Po6Bi4As2Se3 (C2/m)

This crystal was derived from Te2As2Se (R-3m; itself a constructed crystal) by replacing Te by Po, then replacing 66.7% of the As by Bi in an ordered pattern.

How was it computed?
The geometry is from r2SCAN+D3(BJ) (VASP, 450 eV cutoff) under symmetry constraints. Single-point runs followed with the hybrid HSE06+D3(BJ) (VASP). Values from rev-vdW-DF2 (VASP) follow a separate relaxation.

Computing times, on virtual CPUs of a shared AMD EPYC server
Method | k-points | One run
r2SCAN+D3(BJ) (VASP) | 4×4×3 | 4.6 min on 12 CPUs
rev-vdW-DF2 (VASP) | 4×4×3 | 3.3 min on 16 CPUs
r2SCAN+rVV10 (VASP) | 4×4×3 | 6.7 min on 2 CPUs
SCAN+rVV10 (VASP) | 4×4×3 | 5 min on 12 CPUs
B3PW91 (VASP) | 2×2×2 | 5.1 min on 16 CPUs
HSE06+D3(BJ) (VASP) | 2×2×2 | 7.2 min on 16 CPUs
One run is the wall time to compute the 15-atom cell from scratch, at fixed geometry with those k-points, plus any analysis of its bands, orbitals and charges, which differs between methods.

Spin-orbit coupling is left out of the properties listed below, though the crystal holds Bi. Spin-orbit coupling splits the 6p bands of Po by 2 eV or more, so the gaps, masses and densities of states of a method without it are rough.

What does the calculation predict?
Method | Band gap (eV) | Formation energy (eV/atom) | Volume per atom (Å³)
r2SCAN+D3(BJ) | 0.12 | −0.171 | 32.77
HSE06+D3(BJ) | 0.27 | n/a | n/a
rev-vdW-DF2 | 0.00 | −0.148 | 32.55

The r2SCAN+D3(BJ) gap is so narrow that the bands may be crossed or inverted.

What is known of its stability?
At 0 K, the machine-learned potential PET-MAD-S 1.6+D3(BJ) finds no imaginary vibration in a supercell of 60 atoms. Its r2SCAN+D3(BJ) energy of mixing from Po2As2Se and Po2Bi2Se in the R-3m structure is +11 meV/atom.

Where are the atoms?
Monoclinic, C2/m (No. 12), with a = 7.402 Å, b = 12.776 Å, c = 10.691 Å, β = 103.6°
Bi 8j (0.389, 0.3331, 0.1622)
As 4i (0.401, 0, 0.2027)
Se 4g (0, 0.3344, 0), 2a (0, 0, 0)
Po 8j (0.291, 0.1591, 0.3466), 4i (0.233, 0, 0.6516)